Relaxed structures from a DFT study of these cases:
- MoO2Cl2 adsorbed on a full inhibitor layer of butylphosphonic acid (bound by BuPO3H2 → PC4H10O3* + ½ H2; 5.6 per nm²) on bare TiN(100)
- the reaction [C4H9O3P]H* + MoO2Cl2 → [C4H9O3P]MoOCl2(OH)* at a full inhibitor layer of butylphosphonic acid (bound by BuPO3H2 → PC4H10O3* + ½ H2; 5.6 per nm²) on bare TiN(100)
- the reaction MoO2Cl2 → MoO2Cl* + Cl* at a full inhibitor layer of butylphosphonic acid (bound by BuPO3H2 → PC4H10O3* + ½ H2; 5.6 per nm²) on bare TiN(100)
- MoO2Cl2 adsorbed on a full inhibitor layer of butylphosphonic acid (bound by BuPO3H2 → PC4H10O3* + ½ H2; 5.6 per nm²), less one molecule per cell, on bare TiN(100)
- the reaction [C4H9O3P]H* + MoO2Cl2 → [C4H9O3P]MoO2Cl* + HCl at a full inhibitor layer of butylphosphonic acid (bound by BuPO3H2 → PC4H10O3* + ½ H2; 5.6 per nm²), less one molecule per cell, on bare TiN(100)
- the reaction MoO2Cl2 → MoO2Cl* + Cl* at a full inhibitor layer of butylphosphonic acid (bound by BuPO3H2 → PC4H10O3* + ½ H2; 5.6 per nm²), less one molecule per cell, on bare TiN(100)

They can include metastable forms and reference structures, such as a clean host or a free molecule. Learned potentials proposed many of the starting structures, and made any amorphous part.

A slab (C36Cl2H90MoN80O29P9Ti80, net moment 1 μB), relaxed in r2SCAN+rVV10 with the first 80 atoms held:
327
Lattice="13.3585 0 0 0 13.3585 0 0 0 30" pbc="T T F"
N 0 0 6
N 6.679 0 6
Ti 4.676 0.668 6
Ti 11.355 0.668 6
N 2.672 1.336 6
N 9.351 1.336 6
Ti 0.668 2.004 6
Ti 7.347 2.004 6
N 5.343 2.672 6
N 12.023 2.672 6
Ti 3.34 3.34 6
Ti 10.019 3.34 6
N 1.336 4.008 6
N 8.015 4.008 6
Ti 6.011 4.676 6
Ti 12.691 4.676 6
N 4.008 5.343 6
N 10.687 5.343 6
Ti 2.004 6.011 6
Ti 8.683 6.011 6
N 0 6.679 6
N 6.679 6.679 6
Ti 4.676 7.347 6
Ti 11.355 7.347 6
N 2.672 8.015 6
N 9.351 8.015 6
Ti 0.668 8.683 6
Ti 7.347 8.683 6
N 5.343 9.351 6
N 12.023 9.351 6
Ti 3.34 10.019 6
Ti 10.019 10.019 6
N 1.336 10.687 6
N 8.015 10.687 6
Ti 6.011 11.355 6
Ti 12.691 11.355 6
N 4.008 12.023 6
N 10.687 12.023 6
Ti 2.004 12.691 6
Ti 8.683 12.691 6
Ti 0 0 8.112
Ti 6.679 0 8.112
N 4.676 0.668 8.112
N 11.355 0.668 8.112
Ti 2.672 1.336 8.112
Ti 9.351 1.336 8.112
N 0.668 2.004 8.112
N 7.347 2.004 8.112
Ti 5.343 2.672 8.112
Ti 12.023 2.672 8.112
N 3.34 3.34 8.112
N 10.019 3.34 8.112
Ti 1.336 4.008 8.112
Ti 8.015 4.008 8.112
N 6.011 4.676 8.112
N 12.691 4.676 8.112
Ti 4.008 5.343 8.112
Ti 10.687 5.343 8.112
N 2.004 6.011 8.112
N 8.683 6.011 8.112
Ti 0 6.679 8.112
Ti 6.679 6.679 8.112
N 4.676 7.347 8.112
N 11.355 7.347 8.112
Ti 2.672 8.015 8.112
Ti 9.351 8.015 8.112
N 0.668 8.683 8.112
N 7.347 8.683 8.112
Ti 5.343 9.351 8.112
Ti 12.023 9.351 8.112
N 3.34 10.019 8.112
N 10.019 10.019 8.112
Ti 1.336 10.687 8.112
Ti 8.015 10.687 8.112
N 6.011 11.355 8.112
N 12.691 11.355 8.112
Ti 4.008 12.023 8.112
Ti 10.687 12.023 8.112
N 2.004 12.691 8.112
N 8.683 12.691 8.112
Ti 4.676 0.678 10.235
Ti 11.354 0.662 10.225
Ti 0.667 2.013 10.234
Ti 7.345 2.008 10.234
Ti 3.348 3.342 10.232
Ti 10.021 3.339 10.229
Ti 6.01 4.677 10.23
Ti 12.693 4.671 10.225
Ti 1.998 6.014 10.236
Ti 8.677 5.985 10.214
N 6.683 6.68 10.249
Ti 4.678 7.339 10.221
Ti 11.373 7.339 10.222
N 9.351 8.013 10.234
Ti 0.669 8.68 10.22
Ti 7.328 8.695 10.21
N 12.022 9.351 10.249
Ti 3.341 10.018 10.224
Ti 10.022 10.038 10.212
Ti 6.018 11.352 10.217
Ti 12.69 11.358 10.224
N 4.009 12.025 10.249
Ti 2.001 12.689 10.219
Ti 8.679 12.694 10.228
N 0.001 0.004 10.256
N 6.678 0.003 10.258
N 2.671 1.338 10.254
N 9.35 1.336 10.263
N 5.345 2.675 10.273
N 12.022 2.67 10.261
N 1.34 4.01 10.263
N 8.014 4 10.261
N 4.006 5.345 10.262
N 10.688 5.342 10.252
N 0.003 6.676 10.26
N 2.673 8.014 10.258
N 5.337 9.35 10.254
N 1.335 10.685 10.254
N 8.017 10.688 10.257
N 10.686 12.027 10.256
Ti 9.346 8.011 12.212
N 11.36 0.649 12.287
N 4.665 0.688 12.313
Ti 2.673 1.335 12.349
N 0.664 2.022 12.316
N 7.347 1.986 12.307
N 3.349 3.33 12.298
N 10.01 3.351 12.301
N 6.014 4.701 12.302
N 12.697 4.66 12.287
N 1.994 6.03 12.317
N 8.699 6.007 12.291
N 4.687 7.334 12.281
N 11.332 7.365 12.301
N 0.67 8.665 12.282
N 7.357 8.699 12.287
Ti 12.021 9.354 12.345
N 3.328 10.032 12.293
N 10.021 9.991 12.274
N 6.022 11.33 12.267
N 12.681 11.371 12.296
Ti 3.996 12.012 12.339
N 2.008 12.675 12.285
N 8.674 12.703 12.3
Ti 6.679 0.003 12.378
Ti 13.357 0.003 12.358
Ti 9.356 1.336 12.376
Ti 5.343 2.693 12.412
Ti 12.032 2.674 12.394
Ti 1.343 4.016 12.376
Ti 8.02 4.009 12.392
Ti 10.669 5.343 12.368
Ti 4.021 5.354 12.396
Ti 6.693 6.681 12.354
Ti 13.347 6.682 12.399
Ti 2.669 8.019 12.367
Ti 5.358 9.347 12.388
Ti 1.337 10.689 12.375
Ti 8.008 10.668 12.411
Ti 10.687 12.013 12.392
O 5.158 9.26 14.348
O 1.145 10.563 14.346
O 10.505 11.836 14.346
O 6.472 13.191 14.342
O 0.193 0.114 14.444
O 2.501 1.189 14.397
O 9.57 1.407 14.443
O 11.839 2.545 14.357
O 7.881 3.831 14.394
O 3.851 5.246 14.374
O 10.823 5.399 14.406
O 13.081 6.598 14.364
O 2.888 8.104 14.43
O 12.213 9.467 14.413
O 8.221 10.705 14.391
O 4.194 12.039 14.377
O 5.521 2.953 14.483
O 1.567 4.104 14.456
Cl 7.072 6.965 14.721
H 3.852 1.024 15.174
P 10.668 2.139 15.245
P 2.661 4.857 15.241
P 11.848 6.237 15.191
H 11.501 8.35 15.173
P 3.984 8.848 15.222
P 13.318 10.177 15.217
P 9.302 11.424 15.199
P 5.274 12.785 15.184
H 8.956 0.174 15.27
P 1.277 0.831 15.257
H 0.916 2.947 15.302
P 6.739 3.368 15.277
H 10.144 4.211 15.34
H 2.236 6.947 15.286
H 3.506 10.917 15.252
H 12.896 12.268 15.293
H 6.626 5.546 15.678
O 11.127 7.549 15.659
O 4.581 0.694 15.778
O 0.751 2.153 15.899
O 10.099 3.42 15.941
O 2.065 6.156 15.881
O 3.379 10.141 15.87
O 12.763 11.478 15.891
O 8.757 12.743 15.852
H 7.267 1.213 16.009
H 6.045 10.848 16.245
H 11.362 0.134 16.274
H 3.388 2.892 16.34
O 6.467 4.685 16.257
H 4.621 6.871 16.342
H 0.59 8.16 16.263
H 9.876 9.401 16.283
H 1.921 12.186 16.32
H 12.558 4.347 16.379
C 7.193 2.169 16.525
C 11.211 1.155 16.634
C 0.459 9.187 16.615
C 9.795 10.441 16.605
C 5.839 11.861 16.605
C 3.207 3.919 16.664
C 12.391 5.391 16.666
C 4.509 7.913 16.65
C 1.788 13.214 16.668
H 8.197 2.459 16.835
H 10.799 10.796 16.848
H 6.813 12.295 16.841
H 2.781 0.229 16.924
H 12.195 1.564 16.875
H 4.188 4.34 16.903
H 0.021 5.814 16.869
H 5.519 8.27 16.878
H 1.453 9.566 16.865
H 5.334 1.597 17.48
H 2.597 7.692 17.638
H 11.937 8.818 17.63
H 3.954 11.478 17.608
H 9.358 0.733 17.661
H 1.303 3.628 17.665
H 10.512 5.094 17.718
H 7.948 10.037 17.656
H 13.271 12.887 17.703
C 6.281 2.054 17.756
C 8.903 10.536 17.845
C 4.944 11.864 17.846
C 10.329 1.173 17.884
C 2.312 3.97 17.904
C 11.512 5.482 17.912
Cl 7.879 7.122 17.948
C 3.604 8.035 17.879
C 12.918 9.241 17.853
C 0.912 13.26 17.919
H 5.978 3.04 18.137
H 12.759 10.285 18.143
H 8.682 11.585 18.068
H 10.153 2.205 18.202
H 2.224 5.006 18.245
H 11.393 6.532 18.201
H 3.523 9.086 18.173
H 4.808 12.893 18.192
H 0.807 0.939 18.254
Mo 7.218 4.941 18.316
H 7.136 0.266 18.586
O 8.635 4.042 18.625
H 5.734 10.013 18.604
H 3.02 2.084 18.652
H 12.269 3.652 18.735
H 4.273 6.173 18.685
H 0.379 7.449 18.709
H 1.692 11.402 18.659
H 11.191 12.728 18.675
H 9.881 8.879 18.794
C 6.924 1.292 18.906
C 10.972 0.388 19.021
C 2.884 3.109 19.025
C 4.151 7.204 19.028
C 0.19 8.486 19.016
C 5.549 11.03 18.97
C 1.533 12.422 19.032
H 7.887 1.749 19.141
C 12.148 4.696 19.055
C 9.584 9.9 19.052
H 13.163 5.075 19.228
H 1.174 8.918 19.23
H 6.532 11.434 19.232
H 11.939 0.839 19.268
H 3.882 3.475 19.288
H 5.161 7.547 19.28
H 10.511 10.448 19.261
H 2.53 12.815 19.263
O 6.066 4.932 19.576
H 5.053 0.893 19.946
H 1.003 2.71 20.034
H 3.694 10.549 19.992
H 2.29 6.79 20.068
H 11.72 8.051 20.101
H 7.806 9.287 20.125
H 13.066 11.95 20.106
H 9.161 13.178 20.071
C 6.049 1.294 20.152
H 10.361 4.309 20.212
C 4.677 10.971 20.216
C 10.108 0.326 20.272
C 2.002 3.091 20.264
C 3.282 7.201 20.276
C 12.7 8.501 20.278
C 8.713 9.87 20.299
C 0.694 12.378 20.3
C 11.351 4.744 20.35
H 5.923 2.312 20.528
H 9.876 1.329 20.638
H 12.535 9.522 20.629
H 8.417 10.877 20.603
H 4.519 11.967 20.636
H 0.544 0.022 20.709
H 1.883 4.098 20.673
H 11.217 5.774 20.69
H 3.144 8.21 20.673
H 6.494 0.693 20.947
H 2.431 2.463 21.048
H 5.137 10.352 20.988
H 11.862 4.196 21.146
H 3.74 6.592 21.056
H 13.183 7.944 21.084
H 9.246 9.415 21.136
H 1.176 11.772 21.07
H 10.612 13.141 21.074

A slab (C36Cl2H90MoN80O29P9Ti80), relaxed in r2SCAN+rVV10 with the first 80 atoms held:
327
Lattice="13.3585 0 0 0 13.3585 0 0 0 30" pbc="T T F"
N 0 0 6
N 6.679 0 6
Ti 4.676 0.668 6
Ti 11.355 0.668 6
N 2.672 1.336 6
N 9.351 1.336 6
Ti 0.668 2.004 6
Ti 7.347 2.004 6
N 5.343 2.672 6
N 12.023 2.672 6
Ti 3.34 3.34 6
Ti 10.019 3.34 6
N 1.336 4.008 6
N 8.015 4.008 6
Ti 6.011 4.676 6
Ti 12.691 4.676 6
N 4.008 5.343 6
N 10.687 5.343 6
Ti 2.004 6.011 6
Ti 8.683 6.011 6
N 0 6.679 6
N 6.679 6.679 6
Ti 4.676 7.347 6
Ti 11.355 7.347 6
N 2.672 8.015 6
N 9.351 8.015 6
Ti 0.668 8.683 6
Ti 7.347 8.683 6
N 5.343 9.351 6
N 12.023 9.351 6
Ti 3.34 10.019 6
Ti 10.019 10.019 6
N 1.336 10.687 6
N 8.015 10.687 6
Ti 6.011 11.355 6
Ti 12.691 11.355 6
N 4.008 12.023 6
N 10.687 12.023 6
Ti 2.004 12.691 6
Ti 8.683 12.691 6
Ti 0 0 8.112
Ti 6.679 0 8.112
N 4.676 0.668 8.112
N 11.355 0.668 8.112
Ti 2.672 1.336 8.112
Ti 9.351 1.336 8.112
N 0.668 2.004 8.112
N 7.347 2.004 8.112
Ti 5.343 2.672 8.112
Ti 12.023 2.672 8.112
N 3.34 3.34 8.112
N 10.019 3.34 8.112
Ti 1.336 4.008 8.112
Ti 8.015 4.008 8.112
N 6.011 4.676 8.112
N 12.691 4.676 8.112
Ti 4.008 5.343 8.112
Ti 10.687 5.343 8.112
N 2.004 6.011 8.112
N 8.683 6.011 8.112
Ti 0 6.679 8.112
Ti 6.679 6.679 8.112
N 4.676 7.347 8.112
N 11.355 7.347 8.112
Ti 2.672 8.015 8.112
Ti 9.351 8.015 8.112
N 0.668 8.683 8.112
N 7.347 8.683 8.112
Ti 5.343 9.351 8.112
Ti 12.023 9.351 8.112
N 3.34 10.019 8.112
N 10.019 10.019 8.112
Ti 1.336 10.687 8.112
Ti 8.015 10.687 8.112
N 6.011 11.355 8.112
N 12.691 11.355 8.112
Ti 4.008 12.023 8.112
Ti 10.687 12.023 8.112
N 2.004 12.691 8.112
N 8.683 12.691 8.112
Ti 4.675 0.665 10.226
Ti 11.353 0.662 10.22
Ti 0.667 2.01 10.224
Ti 7.343 2.007 10.226
Ti 3.346 3.336 10.222
Ti 10.016 3.348 10.224
Ti 6.014 4.692 10.231
Ti 12.694 4.674 10.216
Ti 1.998 6.019 10.231
Ti 8.655 5.998 10.217
N 6.682 6.681 10.247
Ti 4.697 7.334 10.227
Ti 11.373 7.34 10.221
N 9.351 8.015 10.239
Ti 0.669 8.683 10.216
Ti 7.324 8.681 10.228
N 12.022 9.354 10.247
Ti 3.35 10.017 10.234
Ti 10.018 10.044 10.216
Ti 6.025 11.346 10.228
Ti 12.692 11.36 10.222
Ti 2.006 12.688 10.219
Ti 8.678 12.691 10.227
N 0.003 0.003 10.253
N 6.678 -0.001 10.258
N 2.672 1.336 10.254
N 9.35 1.338 10.257
N 5.344 2.675 10.264
N 12.02 2.671 10.254
N 1.339 4.01 10.254
N 8.01 4.003 10.263
N 4.004 5.343 10.262
N 10.681 5.347 10.251
N 0.003 6.679 10.254
N 2.679 8.015 10.259
N 5.34 9.349 10.267
N 1.34 10.686 10.252
N 8.017 10.683 10.272
N 4.013 12.02 10.259
N 10.686 12.028 10.253
Ti 9.353 8.018 12.212
N 4.665 0.682 12.301
N 11.363 0.656 12.278
N 0.659 2.022 12.296
N 7.346 1.983 12.289
N 3.342 3.322 12.281
N 10.006 3.359 12.296
N 5.995 4.679 12.288
N 12.699 4.664 12.272
N 1.989 6.03 12.305
N 8.692 6.017 12.307
N 4.685 7.323 12.278
N 11.335 7.37 12.298
N 0.671 8.669 12.277
N 7.368 8.7 12.328
Ti 12.026 9.365 12.339
N 3.337 10.031 12.312
N 10.028 10 12.286
N 6.027 11.326 12.29
N 12.686 11.376 12.294
N 2.012 12.674 12.281
N 8.676 12.705 12.301
Ti -0.001 0.003 12.355
Ti 2.674 1.336 12.374
Ti 9.354 1.347 12.36
Ti 5.334 2.669 12.384
Ti 12.032 2.672 12.375
Ti 1.33 4.014 12.358
Ti 8.005 4.007 12.404
Ti 4.016 5.342 12.389
Ti 10.682 5.339 12.359
Ti 13.35 6.688 12.385
Ti 2.656 8.019 12.36
Ti 5.359 9.344 12.402
Ti 1.346 10.689 12.368
Ti 4.001 12.018 12.362
Ti 10.691 12.027 12.387
Ti 6.688 13.356 12.378
Ti 8.024 10.672 12.451
Ti 6.691 6.689 12.606
O 2.488 1.216 14.346
O 11.857 2.545 14.343
O 1.169 10.554 14.341
O 10.534 11.938 14.35
O 6.483 13.222 14.339
O 0.202 0.104 14.436
O 9.569 1.447 14.418
O 7.786 3.839 14.356
O 1.506 4.093 14.427
O 3.796 5.213 14.355
O 10.907 5.381 14.36
O 13.116 6.631 14.363
O 6.81 6.699 14.379
O 2.835 8.102 14.423
O 5.162 9.157 14.392
O 12.216 9.502 14.411
O 8.294 10.747 14.442
O 4.2 12.095 14.434
O 5.478 2.791 14.456
H 11.512 8.38 15.132
H 8.898 0.281 15.231
P 1.309 0.83 15.224
P 10.678 2.154 15.22
P 2.605 4.828 15.217
P 11.869 6.264 15.164
P 3.942 8.809 15.227
P 13.336 10.192 15.21
P 9.343 11.542 15.225
P 5.304 12.833 15.217
H 4.871 1.576 15.275
H 0.865 2.92 15.289
P 6.609 3.473 15.263
H 10.145 4.231 15.333
H 2.168 6.917 15.26
H 3.57 10.914 15.281
H 12.957 12.295 15.279
O 11.124 7.573 15.602
O 8.736 12.854 15.832
O 4.733 0.778 15.87
O 0.751 2.13 15.897
O 10.12 3.434 15.922
O 2.02 6.13 15.863
O 3.402 10.126 15.882
O 12.816 11.503 15.885
O 6.118 4.736 16.005
O 8.983 5.876 16.067
Mo 7.396 6.31 16.145
H 7.285 1.394 16.235
H 0.586 8.163 16.244
H 11.32 0.147 16.305
H 3.254 2.844 16.321
H 4.506 6.789 16.324
H 6.033 10.857 16.276
H 1.981 12.191 16.284
H 12.579 4.393 16.385
H 9.983 9.637 16.49
C 11.213 1.185 16.626
C 7.172 2.414 16.602
C 3.127 3.881 16.643
C 0.458 9.187 16.606
C 5.849 11.878 16.624
C 1.845 13.219 16.628
C 12.373 5.431 16.669
C 4.38 7.825 16.662
C 9.928 10.707 16.696
H 12.217 1.565 16.827
H 8.175 2.791 16.821
Cl 7.622 8.578 16.817
H 10.952 11.067 16.807
H 2.838 0.253 16.856
H 4.127 4.263 16.871
H 13.341 5.876 16.917
H 5.357 8.22 16.943
H 1.451 9.558 16.87
H 6.826 12.306 16.859
H 10.465 5.071 17.626
H 11.917 8.835 17.591
H 3.969 11.507 17.637
H 9.377 0.861 17.725
H 5.301 2.134 17.665
H 1.222 3.632 17.652
H 2.482 7.503 17.657
H 13.321 12.917 17.659
C 12.904 9.233 17.834
C 10.365 1.292 17.895
C 6.321 2.462 17.874
C 2.235 3.966 17.882
C 11.439 5.489 17.876
C 3.467 7.907 17.888
H 8.099 10.751 17.863
C 4.955 11.913 17.865
C 0.97 13.268 17.881
C 9.155 10.979 17.989
H 10.214 2.346 18.148
H 12.762 10.274 18.141
H 0.88 0.946 18.223
H 6.252 3.497 18.225
H 2.158 5.009 18.208
H 11.265 6.533 18.157
H 3.332 8.958 18.163
H 9.21 12.044 18.232
H 4.809 12.952 18.179
H 7.565 7.574 18.395
H 7.055 0.575 18.602
H 1.713 11.392 18.613
H 2.942 2.09 18.653
H 12.244 3.694 18.732
Cl 7.382 6.23 18.72
H 0.33 7.413 18.658
H 5.804 10.107 18.659
H 4.301 6.125 18.756
H 9.824 9.115 18.813
H 11.244 12.903 18.786
C 6.907 1.594 18.981
C 2.796 3.116 19.017
C 0.147 8.442 18.989
C 5.568 11.118 19.013
C 1.564 12.411 18.993
C 11.039 0.585 19.065
C 12.018 4.719 19.057
C 4.06 7.148 19.07
C 9.716 10.155 19.143
H 12.018 1.044 19.245
H 7.903 1.967 19.239
H 1.131 8.859 19.227
H 2.562 12.787 19.24
H 3.793 3.482 19.284
H 5.014 7.608 19.348
H 6.526 11.57 19.289
H 12.979 5.157 19.355
H 10.729 10.503 19.372
H 5.041 1.166 20.004
H 0.91 2.706 20.008
H 10.121 4.213 19.97
H 11.658 8.008 20.042
H 3.72 10.556 20.003
H 13.079 11.948 20.041
H 2.195 6.624 20.053
H 9.245 0.143 20.201
C 6.037 1.558 20.229
C 1.901 3.101 20.248
C 11.07 4.681 20.247
C 12.646 8.427 20.244
H 7.877 9.751 20.214
C 4.674 11.034 20.241
C 10.217 0.619 20.345
C 3.148 7.106 20.288
C 0.708 12.367 20.25
C 8.858 10.196 20.398
H 5.907 2.56 20.646
H 1.763 4.11 20.645
H 10.844 5.689 20.602
H 12.503 9.436 20.637
H 4.453 12.028 20.639
H 0.56 0.01 20.662
H 10.034 1.648 20.666
H 2.926 8.112 20.652
H 8.695 11.222 20.738
H 6.476 0.928 21.006
H 2.326 2.485 21.043
H 13.11 7.826 21.029
H 5.148 10.456 21.037
H 1.175 11.754 21.024
H 11.493 4.118 21.082
H 3.61 6.551 21.106
H 10.728 0.1 21.158
H 9.327 9.646 21.217

A slab (C36ClH89MoN80O29P9Ti80), relaxed in r2SCAN+rVV10 with the first 80 atoms held:
325
Lattice="13.3585 0 0 0 13.3585 0 0 0 30" pbc="T T F"
N 0 0 6
N 6.679 0 6
Ti 4.676 0.668 6
Ti 11.355 0.668 6
N 2.672 1.336 6
N 9.351 1.336 6
Ti 0.668 2.004 6
Ti 7.347 2.004 6
N 5.343 2.672 6
N 12.023 2.672 6
Ti 3.34 3.34 6
Ti 10.019 3.34 6
N 1.336 4.008 6
N 8.015 4.008 6
Ti 6.011 4.676 6
Ti 12.691 4.676 6
N 4.008 5.343 6
N 10.687 5.343 6
Ti 2.004 6.011 6
Ti 8.683 6.011 6
N 0 6.679 6
N 6.679 6.679 6
Ti 4.676 7.347 6
Ti 11.355 7.347 6
N 2.672 8.015 6
N 9.351 8.015 6
Ti 0.668 8.683 6
Ti 7.347 8.683 6
N 5.343 9.351 6
N 12.023 9.351 6
Ti 3.34 10.019 6
Ti 10.019 10.019 6
N 1.336 10.687 6
N 8.015 10.687 6
Ti 6.011 11.355 6
Ti 12.691 11.355 6
N 4.008 12.023 6
N 10.687 12.023 6
Ti 2.004 12.691 6
Ti 8.683 12.691 6
Ti 0 0 8.112
Ti 6.679 0 8.112
N 4.676 0.668 8.112
N 11.355 0.668 8.112
Ti 2.672 1.336 8.112
Ti 9.351 1.336 8.112
N 0.668 2.004 8.112
N 7.347 2.004 8.112
Ti 5.343 2.672 8.112
Ti 12.023 2.672 8.112
N 3.34 3.34 8.112
N 10.019 3.34 8.112
Ti 1.336 4.008 8.112
Ti 8.015 4.008 8.112
N 6.011 4.676 8.112
N 12.691 4.676 8.112
Ti 4.008 5.343 8.112
Ti 10.687 5.343 8.112
N 2.004 6.011 8.112
N 8.683 6.011 8.112
Ti 0 6.679 8.112
Ti 6.679 6.679 8.112
N 4.676 7.347 8.112
N 11.355 7.347 8.112
Ti 2.672 8.015 8.112
Ti 9.351 8.015 8.112
N 0.668 8.683 8.112
N 7.347 8.683 8.112
Ti 5.343 9.351 8.112
Ti 12.023 9.351 8.112
N 3.34 10.019 8.112
N 10.019 10.019 8.112
Ti 1.336 10.687 8.112
Ti 8.015 10.687 8.112
N 6.011 11.355 8.112
N 12.691 11.355 8.112
Ti 4.008 12.023 8.112
Ti 10.687 12.023 8.112
N 2.004 12.691 8.112
N 8.683 12.691 8.112
Ti 4.676 0.671 10.231
Ti 11.35 0.661 10.225
Ti 0.667 2.009 10.228
Ti 7.349 2.012 10.244
Ti 3.347 3.337 10.227
Ti 10.018 3.343 10.231
Ti 6.009 4.688 10.236
Ti 12.694 4.67 10.217
Ti 1.999 6.015 10.231
Ti 8.668 5.989 10.229
Ti 4.684 7.338 10.225
Ti 11.376 7.338 10.22
N 9.351 8.013 10.234
Ti 0.67 8.682 10.214
Ti 7.324 8.688 10.215
N 12.023 9.352 10.246
Ti 3.345 10.02 10.229
Ti 10.022 10.04 10.212
Ti 6.018 11.351 10.222
Ti 12.691 11.361 10.224
Ti 2.005 12.689 10.219
Ti 8.677 12.695 10.228
N 0.001 0.003 10.255
N 6.678 0.003 10.259
N 2.672 1.336 10.256
N 9.349 1.339 10.263
N 5.347 2.675 10.265
N 12.02 2.668 10.258
N 1.34 4.008 10.257
N 8.011 4.004 10.265
N 4.005 5.343 10.261
N 10.685 5.342 10.252
N 0.004 6.677 10.254
N 6.683 6.682 10.254
N 2.676 8.015 10.255
N 5.338 9.35 10.261
N 1.337 10.686 10.253
N 8.016 10.686 10.259
N 4.011 12.023 10.254
N 10.685 12.027 10.255
Ti 9.358 8.011 12.206
N 11.359 0.647 12.284
N 4.667 0.684 12.305
N 0.66 2.019 12.303
N 7.349 1.997 12.331
N 3.344 3.323 12.287
N 10.005 3.355 12.309
N 5.994 4.696 12.3
N 12.705 4.656 12.268
N 1.994 6.027 12.306
N 8.704 6.017 12.322
N 4.674 7.331 12.28
N 11.34 7.365 12.301
N 0.671 8.667 12.274
N 7.363 8.698 12.303
Ti 12.025 9.358 12.336
N 3.332 10.034 12.304
N 10.025 9.993 12.274
N 6.02 11.329 12.281
N 12.682 11.372 12.294
N 2.01 12.673 12.28
N 8.674 12.703 12.299
Ti 6.688 0.002 12.379
Ti 13.355 -0.001 12.357
Ti 2.674 1.336 12.378
Ti 9.346 1.346 12.373
Ti 5.34 2.669 12.366
Ti 12.03 2.666 12.382
Ti 1.336 4.012 12.364
Ti 8.008 4.021 12.375
Ti 4.021 5.344 12.393
Ti 10.684 5.338 12.369
Ti 6.689 6.716 12.442
Ti 13.357 6.685 12.385
Ti 2.663 8.015 12.356
Ti 5.347 9.351 12.397
Ti 1.343 10.688 12.369
Ti 8.007 10.665 12.405
Ti 4.003 12.023 12.351
Ti 10.685 12.017 12.386
O 11.849 2.507 14.349
O 6.886 6.836 14.35
O 1.15 10.568 14.341
O 10.501 11.845 14.345
O 0.203 0.092 14.439
O 2.493 1.204 14.352
O 9.551 1.409 14.445
O 1.531 4.096 14.436
O 3.832 5.201 14.369
O 10.962 5.336 14.355
O 13.156 6.603 14.358
O 2.833 8.107 14.417
O 5.145 9.196 14.371
O 12.22 9.475 14.405
O 8.219 10.699 14.395
O 4.197 12.098 14.418
O 6.49 13.207 14.35
O 5.489 2.781 14.502
O 7.714 4.036 14.462
H 11.567 8.334 15.124
P 1.31 0.818 15.227
P 10.682 2.097 15.234
P 2.634 4.824 15.23
P 11.916 6.219 15.166
P 3.929 8.84 15.215
P 13.324 10.184 15.211
H 3.535 10.941 15.249
P 9.303 11.42 15.195
P 5.31 12.799 15.218
H 8.911 0.161 15.283
H 4.847 1.527 15.313
H 0.882 2.912 15.297
P 6.6 3.41 15.337
H 2.201 6.915 15.271
H 12.927 12.277 15.29
H 10.169 4.183 15.406
O 11.183 7.532 15.607
Mo 7.489 6.033 15.848
O 4.744 0.731 15.907
O 0.753 2.12 15.898
O 2.064 6.13 15.879
O 3.364 10.154 15.85
O 12.771 11.483 15.886
O 8.753 12.728 15.871
O 10.138 3.369 15.966
O 9.134 5.819 16.077
H 11.334 0.065 16.243
H 7.294 1.296 16.216
O 6.128 4.642 16.202
H 0.604 8.164 16.247
H 9.909 9.39 16.238
H 5.993 10.787 16.231
H 3.265 2.829 16.321
H 4.599 6.869 16.321
H 1.979 12.176 16.278
H 12.617 4.339 16.374
C 11.219 1.087 16.609
C 7.217 2.308 16.612
C 4.423 7.901 16.643
C 0.461 9.186 16.608
C 9.807 10.421 16.585
C 5.842 11.805 16.604
C 1.845 13.202 16.629
C 3.142 3.863 16.652
C 12.43 5.379 16.663
H 12.217 1.466 16.839
H 8.229 2.664 16.814
H 10.804 10.783 16.844
H 6.834 12.196 16.84
H 2.839 0.232 16.857
H 4.138 4.241 16.893
H 0.048 5.812 16.896
H 5.399 8.323 16.887
H 1.448 9.571 16.871
H 11.929 8.796 17.594
H 7.929 10.028 17.583
H 3.962 11.47 17.628
H 9.351 0.753 17.65
H 5.349 2.085 17.7
H 1.239 3.601 17.666
H 10.53 5.053 17.653
H 2.542 7.551 17.65
H 13.334 12.865 17.667
Cl 7.312 7.242 17.834
C 12.906 9.22 17.835
C 8.9 10.472 17.815
C 10.354 1.118 17.871
C 6.387 2.354 17.904
C 2.252 3.937 17.893
C 11.518 5.444 17.889
C 3.53 7.947 17.884
C 4.961 11.839 17.854
C 0.975 13.238 17.885
H 12.739 10.26 18.137
H 8.722 11.514 18.102
H 0.866 0.914 18.227
H 10.254 2.15 18.224
H 2.176 4.977 18.226
H 11.371 6.489 18.182
H 3.393 8.989 18.191
H 4.85 12.876 18.189
H 6.378 3.377 18.291
H 7.044 0.411 18.564
H 2.967 2.057 18.645
H 5.742 9.985 18.611
H 1.757 11.377 18.614
H 11.136 12.606 18.577
H 12.31 3.627 18.708
H 4.365 6.137 18.695
H 0.368 7.422 18.674
H 9.751 8.7 18.666
C 10.967 0.258 18.97
C 6.942 1.423 18.974
C 2.825 3.08 19.017
C 4.119 7.147 19.045
C 0.166 8.451 18.996
C 9.534 9.725 18.983
C 5.563 11.003 18.978
C 1.591 12.393 18.994
C 12.103 4.65 19.05
H 11.955 0.653 19.224
H 7.952 1.745 19.24
H 1.141 8.888 19.232
H 10.498 10.19 19.216
H 6.548 11.404 19.235
H 2.584 12.787 19.237
H 3.824 3.446 19.276
H 13.073 5.071 19.342
H 5.071 7.591 19.348
H 5.06 1.053 19.99
H 0.951 2.66 20.027
H 10.212 4.152 19.981
H 2.239 6.592 19.987
H 7.718 9.193 20.04
H 3.715 10.514 20.007
H 9.138 13.093 20.017
H 11.688 7.974 20.051
H 13.121 11.894 20.051
C 10.115 0.176 20.229
C 6.074 1.39 20.224
C 3.188 7.066 20.247
C 12.66 8.431 20.247
C 8.669 9.695 20.234
C 4.694 10.948 20.226
C 1.944 3.055 20.258
C 11.17 4.606 20.251
C 0.743 12.331 20.256
H 10.96 5.612 20.624
H 2.96 8.061 20.639
H 12.478 9.444 20.617
H 8.449 10.705 20.591
H 4.527 11.947 20.637
H 9.944 1.168 20.655
H 5.993 2.384 20.67
H 1.81 4.06 20.665
H 0.579 13.329 20.671
H 6.485 0.717 20.979
H 2.379 2.432 21.043
H 13.141 7.866 21.048
H 9.17 9.159 21.043
H 5.162 10.341 21.004
H 1.225 11.724 21.026
H 10.599 12.922 20.993
H 11.597 4.027 21.073
H 3.64 6.488 21.055
